Relaxed structures from a DFT study of these cases:
- bulk polar (Pca21) Hf0.5Zr0.5O2; ordered alloy, stress-free
- bulk bcc Ta; stress-free
- a shorted capacitor of polar (Pca21) Hf0.5Zr0.5O2 (001) between Ta(001) electrodes; 8 cation planes thick, ordered alloy, bcc Ta strained to fit the film, abrupt single-domain model

They can include metastable forms, forms that only their symmetry keeps from distorting, and reference structures, such as a clean host or a free molecule. Many lattices were held, and may come from another functional. Learned potentials proposed many of the starting structures, and made any amorphous part.

A periodic stack of film and electrode (16 Hf, 64 O, 30 Ta and 16 Zr atoms), relaxed in r2SCAN+rVV10 with its third lattice vector free:
126
Lattice="5.2469 5.0351 0 -5.2438 5.0351 0 -0.907 2.3672 31.3847" pbc="T T T"
O 0.747 1.578 0.651
O -1.861 5.992 0.661
O 3.403 6.004 0.663
O 0.725 6.571 0.666
O -1.231 3.569 1.132
O 1.366 4.002 1.109
O -1.224 8.591 1.14
O -3.908 4.026 1.19
Hf 0.156 2.605 2.417
Zr -2.467 4.992 2.44
Zr 2.768 4.978 2.41
Hf 0.139 7.639 2.439
O 1.902 6.668 3.144
O -0.71 0.936 3.173
O -0.719 5.976 3.195
O -3.347 6.667 3.154
O -1.411 3.599 3.678
O 1.186 3.982 3.675
O -1.416 8.639 3.681
O 1.188 9.008 3.706
Hf -0.178 4.947 4.966
Zr -2.799 7.645 4.968
Zr 2.444 7.646 4.967
Hf -0.182 9.989 4.963
O 0.681 1.606 5.691
O -1.936 5.933 5.668
O 3.307 5.934 5.667
O 0.684 6.638 5.697
O -1.223 3.583 6.228
O 1.378 3.976 6.219
O -1.223 8.618 6.228
O 1.38 9.012 6.239
Hf 0.157 2.617 7.494
Zr -2.465 4.968 7.5
Zr 2.772 4.964 7.498
Hf 0.159 7.658 7.495
O -0.698 5.966 8.217
O 4.537 5.959 8.216
O -3.332 6.676 8.189
O 1.915 6.678 8.204
O -1.396 3.595 8.764
O 1.198 3.99 8.75
O -1.404 8.628 8.764
O 1.203 9.023 8.777
Hf -0.177 4.957 10.026
Zr -2.807 7.635 10.035
Zr 2.449 7.658 10.03
Hf -0.187 9.987 10.022
O -1.942 5.918 10.703
O 3.308 5.945 10.737
O -4.593 6.653 10.724
O 0.694 6.65 10.767
O -1.231 3.593 11.305
O 1.369 3.984 11.267
O -1.223 8.624 11.302
O 1.379 9.023 11.32
Zr 2.753 4.976 12.545
Hf 0.139 2.615 12.557
Zr -2.451 4.962 12.578
Hf 0.182 7.673 12.556
O -3.317 6.707 13.133
O -0.681 5.967 13.222
O 1.929 6.682 13.32
O 4.514 5.973 13.355
O 1.188 4.008 13.774
O -1.384 8.655 13.818
O -1.391 3.57 13.858
O 1.222 9.032 13.886
Zr -2.794 7.616 15.01
Hf -0.225 4.999 15.066
Hf -0.216 9.928 15.121
Zr 2.424 7.677 15.165
O -1.987 5.92 15.593
O -4.52 6.608 15.693
O 0.764 6.593 15.832
O 3.545 6.115 16.189
O 1.298 3.932 16.27
O -1.361 3.739 16.428
O -1.297 8.524 16.366
O 1.255 8.99 16.435
Hf 0.019 2.603 17.331
Zr 2.783 4.76 17.634
Hf 0.185 7.609 17.729
Zr -2.769 4.968 17.81
O -1.203 6.222 18.265
O -4.602 6.01 18.46
O 1.821 6.443 18.488
O 1.217 3.653 18.7
Ta 2.63 7.909 19.912
Ta -0.245 9.562 19.944
Ta -4.491 7.322 20.247
Ta 1.612 5.111 20.262
Ta -1.348 6.309 20.31
Ta -3.443 5.179 21.751
Ta 3.823 6.24 21.778
Ta 0.645 7.321 21.793
Ta -0.44 4.197 21.866
Ta -2.406 8.307 21.88
Ta 1.718 5.242 23.506
Ta -1.416 6.251 23.454
Ta -4.564 7.248 23.479
Ta 2.744 8.242 23.478
Ta -0.339 9.299 23.482
Ta -0.385 4.277 25.187
Ta -3.534 5.221 25.175
Ta 0.7 7.285 25.185
Ta -2.456 8.256 25.182
Ta -1.416 11.284 25.187
Ta 1.771 5.275 26.804
Ta -1.408 6.276 26.837
Ta -4.59 7.275 26.771
Ta 2.84 8.361 26.855
Ta -0.458 9.145 26.917
Ta -0.221 4.378 28.489
Ta -3.75 5.295 28.52
Ta -2.753 8.119 28.538
Ta -1.307 11.329 28.487
Ta 1.072 7.224 28.665
O -0.026 5.911 29.966
O -2.717 6.544 29.957
O 2.556 6.5 30.067
O -0.029 10.954 30.056
Zr 1.544 4.978 31.261
Hf -1.13 7.267 31.275
Hf 4.179 7.308 31.34
Zr 1.485 10.015 31.38
